Relaxed structures from a DFT study of Ga on W's site at the 1/2⟨111⟩ screw dislocation in W (Im-3m)

They can include metastable forms and reference structures, such as a clean host or a free molecule. Learned potentials proposed many of the starting structures, and made any amorphous part.

The defect in the dipole's cell (GaW692), relaxed in PBEsol with the first 510 atoms held:
693
Lattice="27.0911 -24.573 1.3645 27.0911 24.573 -1.3645 0 0 8.1959" pbc="T T T"
W 27.739 21.22 -1.048
W 14.846 12.286 -0.56
W 38.057 12.286 -0.622
W 18.725 10.058 -0.394
W 18.725 14.513 -0.394
W 34.188 14.516 -0.444
W 18.73 5.598 -0.292
W 22.596 7.825 -0.271
W 30.321 7.82 -0.297
W 26.46 10.053 -0.285
W 22.595 12.285 -0.315
W 30.324 12.285 -0.341
W 26.46 14.517 -0.285
W 22.596 16.746 -0.27
W 30.321 16.75 -0.297
W 26.457 5.587 -0.202
W 26.457 18.983 -0.201
W 30.312 21.222 -0.164
W 18.73 1.13 -0.056
W 9.648 3.382 -0.082
W 22.593 3.359 -0.137
W 26.447 1.117 -0.048
W 26.448 23.455 -0.047
W 9.663 7.834 0.073
W 18.719 -3.354 0.215
W 14.889 -1.138 0.218
W 13.558 5.616 0.33
W 13.552 10.061 0.293
W 4.501 -1.111 0.377
W 50.966 -1.122 0.412
W 36.767 14.515 0.355
W 14.84 -5.6 0.491
W 8.349 1.134 0.536
W 17.436 7.83 0.506
W 17.432 12.285 0.46
W 32.9 12.285 0.502
W 32.897 16.749 0.546
W 38.052 -10.062 0.614
W 4.494 3.365 0.618
W 21.306 10.056 0.584
W 29.036 10.053 0.603
W 25.172 12.285 0.616
W 21.306 14.514 0.584
W 29.035 14.518 0.603
W 13.577 1.143 0.677
W 17.444 3.369 0.681
W 21.307 5.595 0.679
W 29.031 5.586 0.688
W 25.172 7.822 0.658
W 25.172 16.748 0.659
W 21.307 18.976 0.68
W 29.031 18.985 0.689
W 10.966 -7.831 0.756
W 10.956 -3.378 0.835
W 25.167 3.355 0.781
W 25.166 21.217 0.783
W 21.302 1.125 0.865
W 8.365 5.604 0.854
W 7.092 -5.594 1.009
W 29.011 -3.359 1.044
W 17.446 -1.116 1.026
W 25.157 -1.118 0.955
W 25.147 -18.984 1.107
W 25.147 -5.588 1.108
W 21.292 -3.351 1.072
W 12.257 3.415 1.137
W 12.257 7.837 1.137
W 32.874 -18.973 1.198
W 21.283 -16.751 1.203
W 29.008 -16.746 1.177
W 25.144 -14.517 1.191
W 21.28 -12.286 1.248
W 29.009 -12.286 1.222
W 25.144 -10.054 1.192
W 21.283 -7.821 1.204
W 29.009 -7.825 1.177
W 49.684 -3.36 1.23
W 7.067 -1.116 1.246
W 32.879 -14.514 1.3
W 32.879 -10.059 1.301
W 17.422 -5.593 1.263
W 16.141 10.059 1.327
W 35.477 12.286 1.317
W 16.141 14.512 1.328
W 17.416 -10.056 1.35
W 13.556 -3.378 1.437
W 3.211 1.126 1.408
W 16.149 5.603 1.419
W 35.476 16.746 1.351
W 13.547 -12.287 1.528
W 36.758 -12.287 1.467
W 13.547 -7.831 1.515
W 20.017 7.828 1.501
W 23.884 10.054 1.53
W 31.611 10.053 1.461
W 20.015 12.285 1.454
W 27.748 12.285 1.518
W 23.884 14.516 1.531
W 31.611 14.518 1.461
W 20.017 16.743 1.502
W 10.935 1.141 1.594
W 7.069 3.37 1.591
W 23.882 5.591 1.617
W 27.747 7.82 1.56
W 27.747 16.75 1.561
W 23.882 18.98 1.618
W 31.605 18.983 1.552
W 40.643 -10.062 1.658
W 16.163 1.133 1.737
W 20.019 3.365 1.655
W 27.739 3.351 1.683
W 27.739 21.22 1.684
W 9.673 -5.6 1.781
W 23.876 1.121 1.778
W 27.728 -23.452 1.859
W 20.012 -1.111 1.896
W 27.729 -1.121 1.861
W 10.956 5.617 1.943
W 23.865 -21.221 1.955
W 27.721 -18.98 2.021
W 27.722 -5.591 2.021
W 23.865 -3.352 1.955
W 23.857 -16.751 2.078
W 31.587 -16.744 2.137
W 27.72 -14.516 2.108
W 23.856 -12.286 2.12
W 27.72 -10.055 2.108
W 23.857 -7.821 2.079
W 31.587 -7.828 2.138
W 19.999 -5.588 2.088
W 5.793 -3.355 2.058
W 16.145 -3.365 2.138
W 9.624 -1.138 2.056
W 38.057 12.286 2.11
W 19.993 -14.518 2.177
W 31.589 -12.286 2.185
W 19.993 -10.054 2.177
W 1.929 -1.114 2.218
W 14.85 7.834 2.201
W 14.846 12.286 2.172
W 35.463 -14.513 2.311
W 16.127 -12.286 2.321
W 35.463 -10.06 2.311
W 16.128 -7.826 2.288
W 5.783 1.13 2.329
W 52.247 1.117 2.321
W 18.725 10.058 2.338
W 18.725 14.513 2.338
W 34.188 14.516 2.288
W 14.865 3.382 2.354
W 18.73 5.598 2.44
W 30.321 7.82 2.435
W 26.46 10.053 2.447
W 22.595 12.285 2.417
W 30.324 12.285 2.391
W 26.46 14.517 2.447
W 30.321 16.75 2.435
W 39.348 -12.287 2.501
W 12.256 -10.059 2.502
W 12.257 -5.603 2.502
W 12.258 -1.144 2.499
W 26.457 5.587 2.53
W 22.596 7.825 2.461
W 22.596 16.746 2.462
W 26.457 18.983 2.531
W 9.648 3.382 2.65
W 22.593 3.359 2.595
W 30.312 21.222 2.568
W 18.73 1.13 2.676
W 26.447 1.117 2.684
W 26.448 23.455 2.685
W 22.584 -1.114 2.787
W 9.663 7.834 2.805
W 26.437 -21.217 2.856
W 8.368 -3.366 2.867
W 18.719 -3.354 2.947
W 26.438 -3.355 2.857
W 22.573 -18.986 2.95
W 30.297 -18.976 2.959
W 26.432 -16.749 2.979
W 22.568 -14.518 3.035
W 26.432 -12.285 3.023
W 22.568 -10.053 3.035
W 26.432 -7.823 2.98
W 22.573 -5.587 2.95
W 30.297 -5.596 2.959
W 14.889 -1.138 2.95
W 13.552 10.061 3.025
W 34.168 -16.743 3.132
W 30.298 -14.515 3.054
W 18.704 -12.286 3.137
W 30.298 -10.057 3.055
W 18.707 -7.823 3.093
W 4.501 -1.111 3.109
W 50.966 -1.122 3.144
W 13.558 5.616 3.062
W 36.767 14.515 3.087
W 34.172 -12.286 3.178
W 14.84 -5.6 3.223
W 17.436 7.83 3.238
W 17.432 12.285 3.192
W 32.9 12.285 3.234
W 38.052 -14.512 3.345
W 14.837 -10.058 3.283
W 38.052 -10.062 3.346
W 8.349 1.134 3.268
W 21.306 10.056 3.316
W 29.036 10.053 3.335
W 25.172 12.285 3.348
W 21.306 14.514 3.316
W 29.035 14.518 3.335
W 32.897 16.749 3.278
W 13.577 1.143 3.409
W 4.494 3.365 3.35
W 17.444 3.369 3.413
W 21.307 5.595 3.411
W 29.031 5.586 3.42
W 25.172 7.822 3.39
W 25.172 16.748 3.391
W 21.307 18.976 3.412
W 29.031 18.985 3.421
W 10.966 -7.831 3.488
W 25.167 3.355 3.513
W 25.166 21.217 3.515
W 10.956 -3.378 3.567
W 21.302 1.125 3.597
W 8.365 5.604 3.586
W 7.092 -5.594 3.741
W 25.157 -1.118 3.687
W 29.011 -21.213 3.774
W 25.147 -18.984 3.839
W 25.147 -5.588 3.84
W 21.292 -3.351 3.804
W 29.011 -3.359 3.776
W 17.446 -1.116 3.758
W 32.874 -18.973 3.93
W 21.283 -16.751 3.935
W 29.008 -16.746 3.909
W 25.144 -14.517 3.923
W 25.144 -10.054 3.924
W 21.283 -7.821 3.936
W 29.009 -7.825 3.909
W 12.257 3.415 3.869
W 12.257 7.837 3.869
W 32.879 -14.514 4.032
W 21.28 -12.286 3.98
W 29.009 -12.286 3.954
W 32.879 -10.059 4.033
W 17.422 -5.593 3.995
W 49.684 -3.36 3.962
W 7.067 -1.116 3.978
W 35.477 12.286 4.049
W 17.416 -10.056 4.082
W 3.211 1.126 4.14
W 16.141 10.059 4.059
W 16.141 14.512 4.06
W 35.476 16.746 4.083
W 36.758 -12.287 4.199
W 13.547 -7.831 4.247
W 13.556 -3.378 4.169
W 16.149 5.603 4.151
W 20.017 7.828 4.233
W 31.611 10.053 4.193
W 20.015 12.285 4.186
W 31.611 14.518 4.193
W 20.017 16.743 4.234
W 13.547 -12.287 4.26
W 10.935 1.141 4.326
W 7.069 3.37 4.323
W 23.882 5.591 4.349
W 27.747 7.82 4.292
W 23.884 10.054 4.262
W 27.748 12.285 4.25
W 23.884 14.516 4.263
W 27.747 16.75 4.293
W 31.605 18.983 4.283
W 40.643 -10.062 4.39
W 20.019 3.365 4.387
W 27.739 3.351 4.415
W 23.882 18.98 4.35
W 27.739 21.22 4.416
W 9.673 -5.6 4.513
W 16.163 1.133 4.469
W 23.876 1.121 4.51
W 27.728 -23.452 4.591
W 20.012 -1.111 4.628
W 27.729 -1.121 4.593
W 23.865 -21.221 4.687
W 23.865 -3.352 4.687
W 10.956 5.617 4.675
W 27.721 -18.98 4.753
W 23.857 -16.751 4.81
W 27.72 -14.516 4.84
W 27.72 -10.055 4.84
W 23.857 -7.821 4.811
W 19.999 -5.588 4.82
W 27.722 -5.591 4.753
W 5.793 -3.355 4.79
W 9.624 -1.138 4.788
W 38.057 12.286 4.842
W 31.587 -16.744 4.869
W 19.993 -14.518 4.909
W 23.856 -12.286 4.852
W 31.589 -12.286 4.917
W 19.993 -10.054 4.909
W 31.587 -7.828 4.87
W 16.145 -3.365 4.87
W 14.85 7.834 4.933
W 14.846 12.286 4.904
W 35.463 -14.513 5.043
W 35.463 -10.06 5.043
W 16.128 -7.827 5.02
W 1.929 -1.114 4.95
W 34.188 14.516 5.02
W 16.127 -12.286 5.053
W 5.783 1.13 5.061
W 52.247 1.117 5.053
W 14.865 3.382 5.086
W 18.725 10.058 5.07
W 22.595 12.285 5.149
W 30.324 12.285 5.123
W 18.725 14.513 5.07
W 39.348 -12.287 5.233
W 12.256 -10.059 5.234
W 12.257 -5.603 5.234
W 12.258 -1.144 5.231
W 18.73 5.598 5.172
W 22.596 7.825 5.193
W 30.321 7.82 5.167
W 26.46 10.053 5.179
W 26.46 14.517 5.179
W 22.596 16.746 5.194
W 30.321 16.75 5.167
W 22.593 3.359 5.327
W 26.457 5.587 5.262
W 26.457 18.983 5.263
W 30.312 21.222 5.3
W 18.73 1.13 5.408
W 26.447 1.117 5.416
W 9.648 3.382 5.382
W 26.448 23.455 5.417
W 22.584 -1.114 5.519
W 9.663 7.834 5.537
W 26.437 -21.217 5.588
W 8.368 -3.366 5.599
W 26.438 -3.355 5.589
W 22.573 -18.986 5.682
W 30.297 -18.976 5.691
W 26.432 -16.749 5.711
W 26.432 -7.823 5.712
W 22.573 -5.587 5.682
W 30.297 -5.596 5.691
W 18.719 -3.354 5.679
W 14.889 -1.138 5.682
W 22.568 -14.518 5.767
W 30.298 -14.515 5.786
W 26.432 -12.285 5.755
W 22.568 -10.053 5.767
W 30.298 -10.057 5.786
W 18.707 -7.823 5.825
W 4.501 -1.111 5.841
W 13.558 5.616 5.794
W 13.552 10.061 5.757
W 36.767 14.515 5.819
W 34.168 -16.743 5.864
W 18.704 -12.286 5.869
W 34.172 -12.286 5.91
W 50.966 -1.122 5.876
W 17.432 12.285 5.924
W 14.837 -10.058 6.015
W 14.84 -5.6 5.955
W 8.349 1.134 6
W 17.436 7.83 5.97
W 21.306 10.056 6.048
W 32.9 12.285 5.966
W 21.306 14.514 6.048
W 32.897 16.749 6.01
W 38.052 -14.512 6.077
W 38.052 -10.062 6.078
W 13.577 1.143 6.141
W 4.494 3.365 6.082
W 17.444 3.369 6.145
W 21.307 5.595 6.143
W 25.172 7.822 6.122
W 29.036 10.053 6.067
W 25.172 12.285 6.08
W 29.035 14.518 6.067
W 25.172 16.748 6.123
W 21.307 18.976 6.144
W 10.966 -7.831 6.22
W 25.167 3.355 6.245
W 29.031 5.586 6.152
W 29.031 18.985 6.153
W 25.166 21.217 6.247
W 10.956 -3.378 6.299
W 21.302 1.125 6.329
W 8.365 5.604 6.318
W 25.157 -1.118 6.419
W 29.011 -21.213 6.506
W 7.092 -5.594 6.473
W 21.292 -3.351 6.536
W 29.011 -3.359 6.508
W 17.446 -1.116 6.49
W 25.147 -18.984 6.571
W 29.008 -16.746 6.641
W 29.009 -7.825 6.641
W 25.147 -5.588 6.572
W 12.257 3.415 6.601
W 12.257 7.837 6.601
W 32.874 -18.973 6.662
W 21.283 -16.751 6.667
W 25.144 -14.517 6.655
W 21.28 -12.286 6.712
W 29.009 -12.286 6.686
W 25.144 -10.054 6.655
W 21.283 -7.821 6.668
W 17.422 -5.593 6.727
W 49.684 -3.36 6.693
W 7.067 -1.116 6.71
W 32.879 -14.514 6.764
W 17.416 -10.056 6.814
W 32.879 -10.059 6.765
W 16.141 10.059 6.791
W 35.477 12.286 6.781
W 16.141 14.512 6.792
W 35.476 16.746 6.815
W 36.758 -12.287 6.931
W 13.556 -3.378 6.901
W 3.211 1.126 6.872
W 16.149 5.603 6.883
W 31.611 10.053 6.925
W 20.015 12.285 6.918
W 31.611 14.518 6.926
W 13.547 -12.287 6.992
W 13.547 -7.831 6.979
W 20.017 7.828 6.965
W 27.747 7.82 7.024
W 23.884 10.054 6.994
W 27.748 12.285 6.982
W 23.884 14.516 6.995
W 20.017 16.743 6.966
W 27.747 16.75 7.025
W 31.605 18.983 7.016
W 40.643 -10.062 7.122
W 10.935 1.141 7.058
W 7.069 3.37 7.055
W 20.019 3.365 7.119
W 27.739 3.351 7.147
W 23.882 5.591 7.081
W 23.882 18.98 7.082
W 9.673 -5.6 7.245
W 16.163 1.133 7.201
W 23.876 1.121 7.242
W 27.728 -23.452 7.323
W 27.729 -1.121 7.325
W 23.865 -21.221 7.419
W 23.865 -3.352 7.419
W 20.012 -1.111 7.36
W 10.956 5.617 7.407
W 27.721 -18.98 7.485
W 23.857 -16.751 7.542
W 23.857 -7.821 7.543
W 27.722 -5.591 7.485
W 5.793 -3.355 7.522
W 9.624 -1.138 7.52
W 31.587 -16.744 7.601
W 19.993 -14.518 7.641
W 27.72 -14.516 7.572
W 23.856 -12.286 7.584
W 31.589 -12.286 7.649
W 19.993 -10.054 7.641
W 27.72 -10.055 7.572
W 31.587 -7.828 7.602
W 19.999 -5.588 7.552
W 16.145 -3.365 7.602
W 1.929 -1.114 7.682
W 14.85 7.834 7.665
W 35.463 -14.513 7.775
W 16.127 -12.286 7.785
W 35.463 -10.06 7.775
W 16.128 -7.827 7.752
W 5.783 1.13 7.793
W 52.247 1.117 7.785
W 14.865 3.382 7.819
W 39.348 -12.287 7.966
W 12.256 -10.059 7.966
W 12.257 -5.603 7.966
W 12.258 -1.144 7.963
W 26.437 -21.217 8.32
W 8.368 -3.366 8.331
W 26.438 -3.355 8.321
W 22.584 -1.114 8.251
W 22.573 -18.986 8.414
W 30.297 -18.976 8.423
W 26.432 -16.749 8.443
W 26.432 -7.823 8.444
W 22.573 -5.587 8.414
W 30.297 -5.596 8.423
W 22.568 -14.518 8.499
W 30.298 -14.515 8.518
W 26.432 -12.285 8.487
W 22.568 -10.053 8.499
W 30.298 -10.057 8.519
W 34.168 -16.743 8.596
W 18.704 -12.286 8.601
W 34.172 -12.286 8.642
W 18.707 -7.823 8.557
W 14.837 -10.058 8.748
W 38.052 -14.512 8.809
W 29.011 -21.213 9.238
W 34.189 10.054 -0.441
W 30.312 3.35 -0.159
W 44.514 5.591 -0.114
W 40.672 3.365 0.041
W 40.637 7.824 0.149
W 34.162 -3.368 0.239
W 47.11 -3.366 0.284
W 38.053 -1.101 0.265
W 43.256 -1.133 0.343
W 36.767 5.589 0.428
W 36.768 10.055 0.358
W 47.104 1.109 0.52
W 38.047 -5.61 0.58
W 32.899 7.821 0.551
W 32.882 3.35 0.708
W 43.252 3.363 0.741
W 47.09 5.588 0.717
W 41.939 -7.832 0.833
W 36.723 1.135 0.759
W 29.019 1.113 0.857
W 43.217 7.822 0.916
W 41.951 -3.368 0.984
W 32.876 -1.131 0.98
W 45.82 -5.6 1.07
W 39.347 5.597 1.139
W 39.348 10.056 1.138
W 32.876 -5.598 1.204
Ga 39.344 1.189 1.151
W 17.415 -14.517 1.349
W 36.745 -3.367 1.29
W 45.819 -1.132 1.294
W 36.756 -7.832 1.44
W 49.676 1.113 1.417
W 35.478 7.822 1.359
W 41.971 1.133 1.51
W 35.442 3.364 1.533
W 45.813 3.35 1.567
W 31.605 5.587 1.558
W 40.648 -5.611 1.693
W 31.591 1.11 1.754
W 41.927 5.589 1.848
W 44.525 -7.83 1.869
W 35.44 -1.133 1.932
W 41.927 10.055 1.917
W 31.586 -3.365 1.991
W 44.534 -3.369 2.036
W 40.644 -1.101 2.01
W 38.059 7.824 2.127
W 35.458 -5.599 2.227
W 48.394 -1.128 2.225
W 38.022 3.366 2.237
W 34.189 10.055 2.291
W 44.53 1.112 2.365
W 48.383 3.35 2.433
W 34.182 5.59 2.39
W 39.348 -7.835 2.502
W 39.35 -3.404 2.505
W 34.146 1.112 2.641
W 30.311 3.35 2.574
W 44.512 5.591 2.617
W 43.237 -5.601 2.779
W 30.302 -1.127 2.781
W 40.628 3.343 2.77
W 40.637 7.824 2.88
W 34.162 -3.368 2.968
W 47.109 -3.366 3.015
W 38.019 -1.143 3.005
W 18.706 -16.752 3.088
W 34.17 -7.829 3.136
W 43.245 -1.134 3.07
W 36.767 10.056 3.09
W 36.76 5.599 3.164
W 38.047 -5.609 3.309
W 47.104 1.109 3.25
W 32.898 7.822 3.283
W 32.88 3.352 3.442
W 47.09 5.588 3.448
W 36.683 1.126 3.49
W 43.236 3.361 3.477
W 41.94 -7.833 3.565
W 29.02 1.113 3.589
W 43.217 7.823 3.649
W 41.952 -3.373 3.706
W 32.872 -1.132 3.712
W 45.82 -5.601 3.802
W 32.875 -5.599 3.936
W 39.296 1.151 3.928
W 39.345 5.595 3.87
W 39.348 10.055 3.87
W 36.742 -3.375 4.026
W 45.821 -1.132 4.022
W 17.415 -14.518 4.08
W 49.675 1.113 4.149
W 35.478 7.824 4.092
W 36.755 -7.832 4.173
W 41.972 1.126 4.256
W 35.452 3.362 4.264
W 45.809 3.35 4.296
W 31.605 5.587 4.291
W 40.649 -5.613 4.426
W 31.591 1.109 4.489
W 44.526 -7.831 4.601
W 41.926 5.587 4.571
W 41.927 10.056 4.648
W 31.587 -3.364 4.723
W 35.434 -1.141 4.67
W 40.666 -1.148 4.734
W 44.532 -3.371 4.766
W 38.058 7.825 4.859
W 35.458 -5.601 4.959
W 48.394 -1.128 4.957
W 38.036 3.379 4.96
W 34.189 10.054 5.023
W 44.538 1.11 5.093
W 34.183 5.591 5.123
W 39.347 -7.836 5.234
W 39.348 -3.414 5.234
W 48.383 3.35 5.164
W 30.312 3.35 5.306
W 44.513 5.592 5.348
W 34.159 1.11 5.376
W 43.237 -5.602 5.511
W 30.301 -1.127 5.513
W 40.66 3.378 5.513
W 40.638 7.824 5.613
W 34.164 -3.37 5.704
W 47.109 -3.365 5.747
W 38.031 -1.153 5.737
W 18.707 -16.75 5.82
W 43.263 -1.142 5.799
W 36.768 10.056 5.823
W 34.169 -7.83 5.868
W 36.769 5.586 5.901
W 38.047 -5.613 6.043
W 47.105 1.109 5.981
W 32.897 7.822 6.015
W 36.726 1.126 6.212
W 32.887 3.35 6.174
W 43.244 3.362 6.206
W 47.09 5.589 6.18
W 41.94 -7.833 6.297
W 29.02 1.113 6.321
W 41.954 -3.376 6.444
W 32.875 -1.131 6.447
W 43.218 7.824 6.38
W 45.82 -5.601 6.534
W 39.394 1.148 6.568
W 39.35 5.595 6.603
W 39.348 10.055 6.602
W 32.875 -5.599 6.668
W 17.415 -14.517 6.812
W 36.743 -3.373 6.765
W 45.824 -1.132 6.758
W 35.478 7.822 6.822
W 36.755 -7.833 6.905
W 49.675 1.113 6.881
W 42.013 1.124 6.976
W 35.459 3.361 6.993
W 45.816 3.353 7.029
W 31.606 5.586 7.023
W 40.648 -5.609 7.16
W 31.591 1.109 7.219
W 44.526 -7.83 7.333
W 41.935 5.599 7.309
W 35.451 -1.133 7.4
W 41.928 10.056 7.381
W 31.587 -3.365 7.455
W 44.534 -3.369 7.502
W 40.679 -1.145 7.464
W 38.058 7.824 7.592
W 35.458 -5.6 7.691
W 48.393 -1.128 7.689
W 38.066 3.345 7.704
W 44.549 1.112 7.829
W 48.384 3.35 7.896
W 34.183 5.59 7.854
W 39.347 -7.835 7.966
W 39.345 -3.405 7.964
W 34.165 1.112 8.105
W 43.237 -5.6 8.243
W 30.301 -1.127 8.245
W 18.706 -16.75 8.552
W 34.169 -7.829 8.6
